Relaxed surfaces of TiNi3 (P63/mmc)

Miller indices refer to the conventional cell with roughly a = 5.1 Å, c = 8.3 Å. A slab's termination, or an adsorbate's site, needn't be the most stable one. Unless it was free, the lattice is the bulk crystal's, which may come from another functional.

A (0001) slab with O added as an adsorbate (Ni12OTi4), relaxed in RPBE with the first 8 atoms held:
17
Lattice="5.1528 0 0 -2.5764 4.4624 0 0 0 21.004" pbc="T T F"
Ni -1.26 2.248 6.15
Ni 1.26 2.248 6.15
Ni 0 4.43 6.15
Ti 0 0 6.22
Ni 1.327 0.766 8.201
Ni 3.825 0.766 8.201
Ni 2.576 2.93 8.201
Ti 0 2.975 8.201
Ti 0 0.024 10.267
Ni 1.31 2.238 10.309
Ni 3.843 2.238 10.309
Ni 0 4.455 10.36
Ni 0 1.495 12.261
Ni -1.271 3.754 12.396
Ni 1.271 3.754 12.396
Ti 2.576 1.508 12.512
O 2.576 2.984 13.606

A (0001) slab with O added as an adsorbate (Ni12OTi4), relaxed in RPBE with the first 8 atoms held:
17
Lattice="5.1528 0 0 -2.5764 4.4624 0 0 0 21.004" pbc="T T F"
Ti 2.576 1.487 6.15
Ni 0 1.469 6.155
Ni -1.304 3.728 6.155
Ni 1.304 3.728 6.155
Ti 0 0 8.201
Ni 2.576 0 8.201
Ni -1.288 2.231 8.201
Ni 1.288 2.231 8.201
Ni 1.305 0.758 10.28
Ni 3.848 0.758 10.28
Ni 2.576 2.883 10.335
Ti 0 2.983 10.359
Ni 2.576 0.023 12.285
Ti 0 0.027 12.415
Ni -1.295 2.28 12.416
Ni 1.295 2.28 12.416
O 0 1.445 13.597
